Relaxed structures from a DFT study of these cases:
- the reaction Hf(acnac)* + Hacnac(g) → Hf(acnac)2* + H* (on O) (acnac = 4-iminopent-2-en-2-olate) at a top Hf atom (originally bonded to 6 O) on bare monoclinic HfO2(-111)
- a top Hf atom (originally bonded to 6 O) carrying 1 acnac (the surface has 1 H on its O atoms; acnac = 4-iminopent-2-en-2-olate) on bare monoclinic HfO2(-111)
- a top Hf atom (originally bonded to 6 O) carrying 2 acnac (the surface has 2 H on its O atoms; acnac = 4-iminopent-2-en-2-olate) on bare monoclinic HfO2(-111)

They can include metastable forms and reference structures, such as a clean host or a free molecule. Learned potentials proposed many of the starting structures, and made any amorphous part.

A slab (C10H18Hf36N2O74), relaxed in r2SCAN+rVV10 with the first 36 atoms held:
140
Lattice="11.8704 0 0 -4.9449 11.0328 0 0 0 27.5" pbc="T T F"
O 7.925 3.174 6
O 2.319 6.852 6
O -3.286 10.529 6
O 10.59 0.415 6.448
O 4.985 4.093 6.448
O -0.62 7.771 6.448
O 4.385 0.5 6.553
O -1.22 4.177 6.553
O 5.045 7.855 6.553
O 8.164 0.628 6.949
Hf 9.442 2.306 6.904
O 2.559 4.306 6.949
Hf 3.837 5.984 6.904
O -3.046 7.983 6.949
Hf -1.768 9.662 6.904
O 1.771 1.988 7.136
O 8.036 5.665 7.136
O 2.431 9.343 7.136
Hf 3.791 2.556 7.16
Hf -1.815 6.234 7.16
Hf 4.451 9.911 7.16
Hf 6.25 0.095 7.445
Hf 0.579 0.316 7.425
Hf 0.645 3.773 7.445
Hf 6.844 3.994 7.425
Hf 6.91 7.45 7.445
Hf 1.239 7.671 7.425
O 5.826 2.099 7.943
O 0.221 5.776 7.943
O 6.486 9.454 7.943
O -0.571 2.208 8.154
O 5.695 5.886 8.154
O 0.089 9.564 8.154
O 8.513 3.061 8.492
O 2.908 6.738 8.492
O -2.697 10.416 8.492
O 3.743 2.924 9.114
O -1.88 6.549 9.12
O 4.385 10.258 9.144
O 6.648 0.161 9.501
O 1.026 3.855 9.498
O 7.29 7.525 9.494
O 0.231 0.275 9.74
O 6.497 3.947 9.734
O 0.898 7.632 9.72
Hf 5.516 2.021 10.039
Hf -0.109 5.691 10.036
Hf 6.12 9.398 10.03
O 4.222 0.43 10.165
O 4.875 7.786 10.222
Hf -0.29 2.26 10.326
O -1.381 4.098 10.266
Hf 5.99 5.917 10.273
Hf 0.381 9.599 10.256
Hf 8.527 3.472 10.522
Hf 2.922 7.203 10.496
O -1.572 9.036 10.542
Hf -2.661 10.886 10.451
O 9.653 1.661 10.564
O 4.064 5.364 10.592
Hf 2.77 3.799 10.717
Hf -2.84 7.449 10.705
Hf 8.353 0.122 10.805
O 1.799 1.843 11.015
O 8.05 5.476 11.071
O 2.437 9.19 11.085
O 7.233 1.921 11.278
O 1.632 5.619 11.256
O -3.992 9.284 11.259
O 4.463 2.856 11.585
O -1.096 6.627 11.57
O 5.182 10.251 11.666
O 6.079 6.451 12.288
O 0.406 10.083 12.259
O -0.232 2.61 12.366
O 3.233 7.22 12.647
O -2.356 10.917 12.567
O 8.882 3.563 12.7
O 2.449 3.701 12.828
O -3.193 7.353 12.789
O 8.049 0.048 12.912
Hf 1.508 1.687 13.156
Hf 7.786 5.359 13.233
Hf 2.09 9.141 13.285
Hf -3.601 9.332 13.306
O 6.414 3.842 13.382
Hf 4.475 3.218 13.528
Hf 1.978 5.66 13.458
Hf -1.117 6.942 13.521
O 0.88 7.489 13.523
O 0.041 5.103 13.552
Hf 5.166 10.599 13.629
O 0.289 0.081 13.653
O 5.653 1.477 13.733
Hf 7.652 2.03 13.7
Hf 5.014 7.171 13.77
Hf -0.534 10.841 13.825
O 6.391 8.768 13.902
Hf -1.224 3.535 14.016
O 9.761 1.534 14.171
O 4.008 5.276 14.195
O -2.302 5.484 14.243
O -1.744 8.968 14.191
O 3.259 1.657 14.3
O 3.928 9.015 14.319
O 0.599 2.586 14.762
O 0.964 9.911 14.759
O 6.581 6.21 14.873
O 8.076 3.532 15.261
H 6.279 5.439 15.364
H 7 0.026 15.47
H 1.09 2.901 15.529
N 7.423 0.95 15.635
N 1.706 6.027 15.743
H 2.112 6.964 15.788
O -0.963 4.091 16.064
H 8.906 5.576 16.496
C 8.065 3.612 16.562
C 7.452 1.251 16.897
C -0.186 3.724 17.018
C 1.605 5.576 16.963
H 11.053 1.704 17.064
C 8.311 4.965 17.168
C 7.792 2.543 17.377
C 0.986 4.358 17.406
H 7.362 5.478 17.351
H 1.797 10.326 17.436
H 2.732 7.272 17.708
C -0.618 2.503 17.784
C 7.087 0.207 17.919
H 8.818 4.863 18.128
C 2.227 6.38 18.081
H 10.305 2.703 18.289
H 1.384 4.001 18.349
H 7.789 2.707 18.447
H 0.124 2.174 18.509
H 3.012 11.011 18.541
H 6.307 0.578 18.587
H 2.958 5.763 18.61
H 1.471 6.673 18.811

A slab (C10H18Hf36N2O74), relaxed in r2SCAN+rVV10 with the first 36 atoms held:
140
Lattice="11.8704 0 0 -4.9449 11.0328 0 0 0 27.5" pbc="T T F"
O 7.925 3.174 6
O 2.319 6.852 6
O -3.286 10.529 6
O 10.59 0.415 6.448
O 4.985 4.093 6.448
O -0.62 7.771 6.448
O 4.385 0.5 6.553
O -1.22 4.177 6.553
O 5.045 7.855 6.553
O 8.164 0.628 6.949
Hf 9.442 2.306 6.904
O 2.559 4.306 6.949
Hf 3.837 5.984 6.904
O -3.046 7.983 6.949
Hf -1.768 9.662 6.904
O 1.771 1.988 7.136
O 8.036 5.665 7.136
O 2.431 9.343 7.136
Hf 3.791 2.556 7.16
Hf -1.815 6.234 7.16
Hf 4.451 9.911 7.16
Hf 6.25 0.095 7.445
Hf 0.579 0.316 7.425
Hf 0.645 3.773 7.445
Hf 6.844 3.994 7.425
Hf 6.91 7.45 7.445
Hf 1.239 7.671 7.425
O 5.826 2.099 7.943
O 0.221 5.776 7.943
O 6.486 9.454 7.943
O -0.571 2.208 8.154
O 5.695 5.886 8.154
O 0.089 9.564 8.154
O 8.513 3.061 8.492
O 2.908 6.738 8.492
O -2.697 10.416 8.492
O 3.744 2.925 9.114
O -1.879 6.549 9.12
O 4.385 10.258 9.144
O 6.648 0.161 9.501
O 1.025 3.854 9.498
O 7.29 7.525 9.494
O 0.232 0.276 9.74
O 6.498 3.947 9.734
O 0.899 7.633 9.72
Hf 5.516 2.021 10.039
Hf -0.109 5.69 10.035
Hf 6.12 9.398 10.03
O 4.222 0.43 10.164
O 4.875 7.786 10.222
Hf -0.289 2.26 10.327
O -1.381 4.099 10.266
Hf 5.99 5.918 10.273
Hf 0.381 9.6 10.256
Hf 8.527 3.472 10.522
Hf 2.922 7.203 10.496
O -1.572 9.036 10.542
Hf -2.661 10.886 10.451
O 9.653 1.662 10.564
O 4.065 5.365 10.591
Hf 2.77 3.8 10.716
Hf -2.84 7.45 10.705
Hf 8.353 0.123 10.805
O 1.8 1.843 11.015
O 8.051 5.476 11.072
O 2.438 9.19 11.085
O 7.233 1.921 11.278
O 1.633 5.619 11.255
O -3.991 9.284 11.259
O 4.463 2.857 11.585
O -1.096 6.627 11.57
O 5.183 10.252 11.666
O 6.08 6.452 12.288
O 0.407 10.084 12.259
O -0.231 2.61 12.365
O 3.233 7.22 12.648
O -2.355 10.917 12.567
O 8.882 3.562 12.7
O 2.45 3.701 12.828
O -3.192 7.353 12.789
O 8.05 0.05 12.913
Hf 1.509 1.687 13.155
Hf 7.787 5.359 13.233
Hf 2.091 9.142 13.286
Hf -3.601 9.332 13.306
O 6.415 3.842 13.38
Hf 4.475 3.219 13.528
Hf 1.98 5.66 13.459
Hf -1.116 6.943 13.52
O 0.88 7.49 13.522
O 0.042 5.103 13.551
Hf 5.167 10.6 13.629
O 0.289 0.082 13.652
O 5.654 1.477 13.731
Hf 7.651 2.032 13.7
Hf 5.016 7.172 13.77
Hf -0.533 10.841 13.825
O 6.392 8.769 13.902
Hf -1.223 3.536 14.015
O 9.761 1.535 14.171
O 4.009 5.275 14.194
O -2.3 5.484 14.242
O -1.743 8.968 14.191
O 3.26 1.657 14.299
O 3.929 9.015 14.318
O 0.599 2.586 14.761
O 0.965 9.912 14.76
O 6.581 6.21 14.873
O 8.075 3.537 15.259
H 6.28 5.437 15.362
H 6.999 0.032 15.474
H 1.09 2.901 15.528
N 7.422 0.956 15.638
N 1.706 6.031 15.742
H 2.102 6.973 15.785
O -0.962 4.096 16.064
H 8.911 5.581 16.492
C 8.071 3.618 16.561
C 7.458 1.257 16.899
C -0.183 3.728 17.017
C 1.599 5.587 16.964
H 11.003 1.724 17.073
C 8.316 4.971 17.165
H 7.367 5.484 17.346
C 7.802 2.548 17.377
C 0.987 4.364 17.405
H 1.805 10.333 17.444
H 2.788 7.241 17.706
C -0.616 2.51 17.788
C 7.097 0.214 17.924
H 8.822 4.871 18.126
C 2.186 6.413 18.083
H 10.337 2.731 18.337
H 1.386 4.006 18.348
H 7.806 2.713 18.447
H 0.146 2.157 18.48
H 3.025 11.019 18.542
H 6.32 0.587 18.595
H 2.81 5.787 18.724
H 1.387 6.813 18.711

A slab (C10H18Hf36N2O74), relaxed in r2SCAN+rVV10 with the first 36 atoms held:
140
Lattice="11.8704 0 0 -4.9449 11.0328 0 0 0 27.5" pbc="T T F"
O 7.925 3.174 6
O 2.319 6.852 6
O -3.286 10.529 6
O 10.59 0.415 6.448
O 4.985 4.093 6.448
O -0.62 7.771 6.448
O 4.385 0.5 6.553
O -1.22 4.177 6.553
O 5.045 7.855 6.553
O 8.164 0.628 6.949
Hf 9.442 2.306 6.904
O 2.559 4.306 6.949
Hf 3.837 5.984 6.904
O -3.046 7.983 6.949
Hf -1.768 9.662 6.904
O 1.771 1.988 7.136
O 8.036 5.665 7.136
O 2.431 9.343 7.136
Hf 3.791 2.556 7.16
Hf -1.815 6.234 7.16
Hf 4.451 9.911 7.16
Hf 6.25 0.095 7.445
Hf 0.579 0.316 7.425
Hf 0.645 3.773 7.445
Hf 6.844 3.994 7.425
Hf 6.91 7.45 7.445
Hf 1.239 7.671 7.425
O 5.826 2.099 7.943
O 0.221 5.776 7.943
O 6.486 9.454 7.943
O -0.571 2.208 8.154
O 5.695 5.886 8.154
O 0.089 9.564 8.154
O 8.513 3.061 8.492
O 2.908 6.738 8.492
O -2.697 10.416 8.492
O 3.744 2.925 9.114
O -1.879 6.55 9.119
O 4.385 10.258 9.144
O 6.649 0.161 9.5
O 1.026 3.854 9.498
O 7.29 7.525 9.494
O 0.232 0.276 9.74
O 6.498 3.947 9.734
O 0.898 7.633 9.72
Hf 5.516 2.021 10.039
Hf -0.109 5.69 10.035
Hf 6.12 9.398 10.03
O 4.222 0.43 10.163
O 4.875 7.786 10.221
Hf -0.289 2.26 10.327
O -1.381 4.098 10.265
Hf 5.99 5.918 10.273
Hf 0.382 9.6 10.256
Hf 8.527 3.472 10.522
Hf 2.922 7.203 10.496
O -1.572 9.036 10.543
Hf -2.661 10.886 10.451
O 9.653 1.662 10.564
O 4.065 5.365 10.592
Hf 2.771 3.8 10.716
Hf -2.84 7.45 10.705
Hf 8.353 0.123 10.804
O 1.8 1.843 11.015
O 8.05 5.476 11.072
O 2.438 9.19 11.084
O 7.233 1.921 11.278
O 1.633 5.619 11.255
O -3.991 9.284 11.259
O 4.463 2.857 11.585
O -1.098 6.625 11.57
O 5.183 10.252 11.666
O 6.079 6.452 12.289
O 0.408 10.088 12.257
O -0.231 2.611 12.365
O 3.234 7.221 12.647
O -2.355 10.918 12.567
O 8.883 3.562 12.701
O 2.45 3.702 12.828
O -3.192 7.353 12.789
O 8.051 0.05 12.912
Hf 1.51 1.687 13.155
Hf 7.787 5.359 13.233
Hf 2.091 9.143 13.284
Hf -3.601 9.332 13.306
O 6.415 3.843 13.381
Hf 4.475 3.219 13.528
Hf 1.98 5.662 13.457
Hf -1.117 6.943 13.52
O 0.879 7.492 13.512
O 0.043 5.103 13.553
Hf 5.167 10.6 13.629
O 0.289 0.082 13.651
O 5.654 1.477 13.733
Hf 7.652 2.031 13.701
Hf 5.015 7.171 13.771
Hf -0.533 10.842 13.825
O 6.393 8.769 13.904
Hf -1.222 3.536 14.016
O 9.762 1.535 14.172
O 4.008 5.276 14.195
O -2.3 5.483 14.243
O -1.743 8.968 14.19
O 3.26 1.657 14.299
O 3.929 9.016 14.318
O 0.601 2.585 14.761
O 0.965 9.911 14.759
O 6.583 6.211 14.873
O 8.075 3.535 15.262
H 6.289 5.439 15.368
H 6.998 0.031 15.472
H 1.094 2.905 15.525
N 7.423 0.954 15.637
N 1.7 6.052 15.737
H 2.085 6.999 15.778
O -0.955 4.097 16.066
H 8.928 5.571 16.502
C 8.077 3.613 16.563
C 7.469 1.251 16.899
C -0.171 3.736 17.017
C 1.599 5.607 16.959
H 11.095 1.707 17.071
C 8.321 4.966 17.169
H 7.372 5.484 17.336
C 7.816 2.54 17.379
C 0.996 4.381 17.401
H 1.745 10.354 17.444
H 2.705 7.318 17.702
C -0.588 2.512 17.786
C 7.124 0.2 17.921
H 8.814 4.865 18.136
C 2.196 6.429 18.077
H 10.333 2.701 18.291
H 1.397 4.029 18.346
H 7.825 2.702 18.449
H 0.159 2.197 18.513
H 3.084 10.933 18.457
H 2.916 5.823 18.632
H 6.427 0.592 18.664
H 1.422 6.73 18.785

A slab (C10H18Hf36N2O74), relaxed in r2SCAN+rVV10 with the first 36 atoms held:
140
Lattice="11.8704 0 0 -4.9449 11.0328 0 0 0 27.5" pbc="T T F"
O 7.925 3.174 6
O 2.319 6.852 6
O -3.286 10.529 6
O 10.59 0.415 6.448
O 4.985 4.093 6.448
O -0.62 7.771 6.448
O 4.385 0.5 6.553
O -1.22 4.177 6.553
O 5.045 7.855 6.553
O 8.164 0.628 6.949
Hf 9.442 2.306 6.904
O 2.559 4.306 6.949
Hf 3.837 5.984 6.904
O -3.046 7.983 6.949
Hf -1.768 9.662 6.904
O 1.771 1.988 7.136
O 8.036 5.665 7.136
O 2.431 9.343 7.136
Hf 3.791 2.556 7.16
Hf -1.815 6.234 7.16
Hf 4.451 9.911 7.16
Hf 6.25 0.095 7.445
Hf 0.579 0.316 7.425
Hf 0.645 3.773 7.445
Hf 6.844 3.994 7.425
Hf 6.91 7.45 7.445
Hf 1.239 7.671 7.425
O 5.826 2.099 7.943
O 0.221 5.776 7.943
O 6.486 9.454 7.943
O -0.571 2.208 8.154
O 5.695 5.886 8.154
O 0.089 9.564 8.154
O 8.513 3.061 8.492
O 2.908 6.738 8.492
O -2.697 10.416 8.492
O 3.729 2.884 9.132
O -1.888 6.543 9.128
O 4.382 10.24 9.124
O 6.634 0.169 9.496
O 1.027 3.838 9.506
O 7.287 7.504 9.493
O 0.237 0.284 9.731
O 6.503 3.945 9.718
O 0.893 7.616 9.721
Hf 5.49 2.018 10.043
Hf -0.117 5.698 10.038
Hf 6.155 9.378 10.033
O 4.229 0.427 10.256
Hf -0.284 2.245 10.327
O -1.375 4.097 10.293
Hf 5.979 5.908 10.263
O 4.888 7.779 10.276
Hf 0.389 9.588 10.264
O 9.644 1.679 10.55
Hf 8.532 3.491 10.481
O 4.033 5.356 10.526
Hf 2.916 7.189 10.497
O -1.562 9.03 10.522
Hf -2.681 10.844 10.485
Hf 8.358 0.095 10.748
Hf 2.769 3.789 10.743
Hf -2.85 7.479 10.738
O 1.807 1.813 11.07
O 8.045 5.483 11.075
O 2.444 9.171 11.056
O -3.983 9.284 11.233
O 7.241 1.934 11.275
O 1.616 5.593 11.28
O 4.538 2.963 11.61
O -1.084 6.643 11.586
O 5.176 10.305 11.58
O 5.987 6.236 12.308
O 0.408 9.972 12.277
O -0.212 2.586 12.385
O 3.197 7.193 12.649
O -2.401 10.9 12.644
O 8.834 3.569 12.682
O -3.211 7.36 12.813
O 3.061 10.998 12.844
O 2.446 3.651 12.85
Hf 1.508 1.66 13.197
Hf 7.732 5.389 13.224
Hf 2.072 9.105 13.334
Hf 7.658 1.956 13.49
Hf 1.985 5.604 13.475
Hf -1.117 6.92 13.54
O 6.271 8.733 13.531
Hf -3.591 9.304 13.542
Hf 5.146 10.541 13.533
O 5.652 1.431 13.573
Hf 4.51 3.199 13.579
O -0.002 5.07 13.599
O 0.246 0.099 13.729
O 6.53 3.788 13.743
O 0.905 7.425 13.701
Hf 4.988 7.15 13.761
Hf -0.517 10.801 13.822
Hf -1.314 3.522 13.913
O 9.686 1.489 13.955
O -1.55 8.904 14.08
O 4.012 5.245 14.173
O 3.281 1.658 14.334
O -2.369 5.446 14.267
O 3.926 8.994 14.34
O 1.039 10.014 14.786
O 0.601 2.76 14.899
O 6.674 6.383 14.861
H 7.228 7.09 15.245
O -3.768 8.942 15.54
H 6.87 0.577 15.608
N 7.391 1.464 15.66
O 9.798 3.31 15.83
N 1.734 5.622 15.756
H 7.261 9.164 15.946
H 1.9 6.605 15.977
H 1.092 0.472 16.231
C 0.828 2.593 16.19
H 11.314 1.033 16.487
C 0.492 1.241 16.727
H -2.308 5.844 16.739
C 9.101 3.783 16.811
C 7.325 1.98 16.855
C 1.607 4.956 16.865
C 1.293 3.564 17.035
C 7.965 3.176 17.301
H 6.08 0.343 17.512
C -2.236 5.024 17.46
H -1.177 4.881 17.689
H 0.643 1.175 17.802
C 6.459 1.295 17.884
H 1.97 6.749 18.021
H 5.606 1.938 18.123
H 1.365 3.241 18.066
H 7.564 3.597 18.215
C 1.812 5.682 18.172
H 9.094 5.292 18.365
H 2.684 5.268 18.684
H 7.007 1.131 18.814
H 0.956 5.539 18.834

A slab (C10H18Hf36N2O74), relaxed in r2SCAN+rVV10 with the first 36 atoms held:
140
Lattice="11.8704 0 0 -4.9449 11.0328 0 0 0 27.5" pbc="T T F"
O 7.925 3.174 6
O 2.319 6.852 6
O -3.286 10.529 6
O 10.59 0.415 6.448
O 4.985 4.093 6.448
O -0.62 7.771 6.448
O 4.385 0.5 6.553
O -1.22 4.177 6.553
O 5.045 7.855 6.553
O 8.164 0.628 6.949
Hf 9.442 2.306 6.904
O 2.559 4.306 6.949
Hf 3.837 5.984 6.904
O -3.046 7.983 6.949
Hf -1.768 9.662 6.904
O 1.771 1.988 7.136
O 8.036 5.665 7.136
O 2.431 9.343 7.136
Hf 3.791 2.556 7.16
Hf -1.815 6.234 7.16
Hf 4.451 9.911 7.16
Hf 6.25 0.095 7.445
Hf 0.579 0.316 7.425
Hf 0.645 3.773 7.445
Hf 6.844 3.994 7.425
Hf 6.91 7.45 7.445
Hf 1.239 7.671 7.425
O 5.826 2.099 7.943
O 0.221 5.776 7.943
O 6.486 9.454 7.943
O -0.571 2.208 8.154
O 5.695 5.886 8.154
O 0.089 9.564 8.154
O 8.513 3.061 8.492
O 2.908 6.738 8.492
O -2.697 10.416 8.492
O 3.729 2.886 9.133
O -1.885 6.548 9.124
O 4.376 10.246 9.13
O 6.637 0.165 9.499
O 1.03 3.836 9.503
O 7.284 7.507 9.493
O 0.237 0.285 9.724
O 6.498 3.944 9.721
O 0.899 7.621 9.723
Hf -0.118 5.693 10.034
Hf 6.144 9.385 10.032
Hf 5.503 2.013 10.051
O 4.226 0.428 10.244
Hf -0.288 2.244 10.304
O -1.378 4.098 10.286
Hf 5.983 5.907 10.265
O 4.889 7.777 10.278
Hf 0.389 9.591 10.26
O 9.647 1.678 10.544
Hf 8.516 3.479 10.488
O 4.037 5.352 10.534
Hf 2.92 7.19 10.496
O -1.56 9.034 10.529
Hf -2.681 10.846 10.482
Hf 2.773 3.783 10.74
Hf -2.853 7.481 10.73
Hf 8.347 0.118 10.783
O 1.795 1.812 11.076
O 8.047 5.484 11.072
O 2.449 9.175 11.076
O -3.986 9.291 11.232
O 7.235 1.93 11.284
O 1.622 5.591 11.275
O 4.529 2.939 11.62
O -1.082 6.648 11.571
O 5.172 10.309 11.587
O 5.998 6.233 12.313
O 0.423 10.007 12.269
O -0.217 2.608 12.366
O 3.213 7.189 12.643
O -2.39 10.908 12.638
O 8.837 3.565 12.655
O -3.21 7.362 12.802
O 2.441 3.648 12.855
O 3.077 11.029 12.895
Hf 1.508 1.659 13.197
Hf 7.75 5.386 13.226
Hf 2.09 9.101 13.316
Hf 1.991 5.601 13.462
Hf -1.1 6.939 13.518
O 6.276 8.725 13.539
Hf -3.585 9.303 13.531
Hf 5.156 10.53 13.54
Hf 4.514 3.197 13.584
O 0.009 5.063 13.571
O 0.266 0.093 13.726
O 5.667 1.44 13.659
Hf 7.687 1.981 13.69
O 6.517 3.8 13.729
O 0.92 7.422 13.674
Hf -1.328 3.525 13.82
Hf 4.995 7.139 13.766
Hf -0.516 10.802 13.814
O 9.781 1.468 13.975
O -1.55 8.911 14.068
O 4.008 5.243 14.185
O -2.322 5.477 14.242
O 3.26 1.661 14.339
O 3.923 8.979 14.348
O 1.004 9.94 14.78
O 0.501 2.764 14.917
O 6.696 6.379 14.866
H 7.243 7.106 15.226
O 8.835 3.268 15.315
H 6.855 0.172 15.528
O -3.763 8.922 15.532
N 7.348 1.07 15.679
N 1.683 5.622 15.752
H 7.26 9.143 15.929
H 1.834 6.61 15.958
C 0.736 2.604 16.208
H 1.092 0.498 16.252
H 11.289 0.972 16.489
C 8.711 3.468 16.595
C 0.451 1.237 16.742
H 8.946 5.576 16.754
C 7.404 1.41 16.932
H -1.419 4.687 16.864
C 1.468 4.988 16.865
C 1.159 3.594 17.051
C 9.399 4.671 17.163
C 8.001 2.615 17.399
H 1.52 10.598 17.521
H 0.595 1.177 17.819
C 6.803 0.499 17.968
H 1.741 6.811 18
H 1.211 3.289 18.089
H 9.34 4.684 18.25
C 1.549 5.751 18.165
H 5.949 0.992 18.441
H 7.947 2.832 18.457
H 0.621 5.64 18.729
H 7.526 0.288 18.759
H 2.352 5.339 18.783

A slab (C10H18Hf36N2O74), relaxed in r2SCAN+rVV10 with the first 36 atoms held:
140
Lattice="11.8704 0 0 -4.9449 11.0328 0 0 0 27.5" pbc="T T F"
O 7.925 3.174 6
O 2.319 6.852 6
O -3.286 10.529 6
O 10.59 0.415 6.448
O 4.985 4.093 6.448
O -0.62 7.771 6.448
O 4.385 0.5 6.553
O -1.22 4.177 6.553
O 5.045 7.855 6.553
O 8.164 0.628 6.949
Hf 9.442 2.306 6.904
O 2.559 4.306 6.949
Hf 3.837 5.984 6.904
O -3.046 7.983 6.949
Hf -1.768 9.662 6.904
O 1.771 1.988 7.136
O 8.036 5.665 7.136
O 2.431 9.343 7.136
Hf 3.791 2.556 7.16
Hf -1.815 6.234 7.16
Hf 4.451 9.911 7.16
Hf 6.25 0.095 7.445
Hf 0.579 0.316 7.425
Hf 0.645 3.773 7.445
Hf 6.844 3.994 7.425
Hf 6.91 7.45 7.445
Hf 1.239 7.671 7.425
O 5.826 2.099 7.943
O 0.221 5.776 7.943
O 6.486 9.454 7.943
O -0.571 2.208 8.154
O 5.695 5.886 8.154
O 0.089 9.564 8.154
O 8.513 3.061 8.492
O 2.908 6.738 8.492
O -2.697 10.416 8.492
O 3.742 2.903 9.117
O -1.879 6.557 9.129
O 4.393 10.274 9.138
O 6.653 0.176 9.504
O 1.025 3.863 9.497
O 7.3 7.525 9.504
O 0.223 0.281 9.741
O 6.495 3.944 9.727
O 0.893 7.629 9.734
Hf 5.51 2.005 10.031
Hf -0.12 5.703 10.012
Hf 6.142 9.401 10.06
O 4.222 0.428 10.176
O -1.391 4.097 10.236
O 4.873 7.786 10.17
Hf -0.294 2.26 10.32
Hf 5.975 5.928 10.256
Hf 0.381 9.618 10.307
Hf 8.525 3.487 10.487
Hf 2.929 7.24 10.487
O -1.558 9.02 10.539
Hf -2.674 10.864 10.465
O 9.657 1.674 10.612
O 4.043 5.363 10.574
Hf 2.78 3.785 10.697
Hf -2.846 7.477 10.747
Hf 8.377 0.075 10.8
O 1.779 1.842 11.017
O 8.035 5.487 11.048
O 2.42 9.203 11.078
O 7.226 1.928 11.292
O 1.615 5.61 11.276
O -3.964 9.292 11.27
O 4.493 2.879 11.589
O -1.085 6.552 11.607
O 5.134 10.189 11.657
O 6.031 6.441 12.273
O 0.392 10.084 12.317
O -0.185 2.748 12.378
O -2.314 10.964 12.548
O 3.272 7.231 12.589
O 8.819 3.589 12.663
O 2.454 3.684 12.8
O -3.23 7.354 12.816
O 8.025 0.034 12.921
Hf 1.521 1.685 13.14
Hf 7.749 5.435 13.17
O 0.23 0.124 13.345
Hf 2.03 5.658 13.327
Hf 2.029 9.19 13.37
Hf -3.529 9.387 13.448
Hf 7.584 2.02 13.492
Hf 4.478 3.221 13.535
O 6.433 3.879 13.494
Hf -1.062 6.868 13.543
O 0.953 7.426 13.632
Hf 5.185 10.626 13.687
O 5.623 1.477 13.773
Hf 5.005 7.233 13.775
Hf -1.326 3.491 13.934
O -1.49 8.787 13.877
O 6.418 8.772 13.871
O 9.66 1.596 14.043
O 0.168 5.064 13.99
Hf -0.646 10.799 13.966
O -2.341 5.395 14.212
O 3.236 1.755 14.311
O 3.892 5.323 14.253
O 3.924 9.002 14.323
O 0.967 9.974 14.825
O 0.421 2.341 14.908
O 6.568 6.237 14.868
O -2.653 10.38 15.153
H 6.285 5.454 15.354
O 7.71 2.563 15.508
H 1.847 0.051 15.639
N 5.705 10.656 15.943
C 0.765 2.2 16.171
H 2.673 3.106 16.186
N -1.535 3.835 16.187
H 5.149 9.856 16.242
H -0.899 4.619 16.316
H 6.848 0.203 16.379
H 1.344 4.237 16.375
C 7.892 2.049 16.678
C 1.707 3.251 16.676
C 11.307 0.091 16.956
C 0.358 1.205 17.02
C 6.887 1.024 17.105
H 5.887 1.469 17.096
C 9.889 3.428 17.342
C 8.888 2.441 17.548
H 1.841 3.218 17.756
H 0.79 1.308 18.009
H 7.094 0.631 18.1
H 5.481 9.636 18.255
C 6.209 10.445 18.296
H -0.636 4.765 18.387
H 8.815 2.052 18.556
C -1.407 4.025 18.602
H 7.171 10.038 18.618
H 10.838 0.136 19.051
H -0.968 3.233 19.213
H 9.678 4.493 19.2
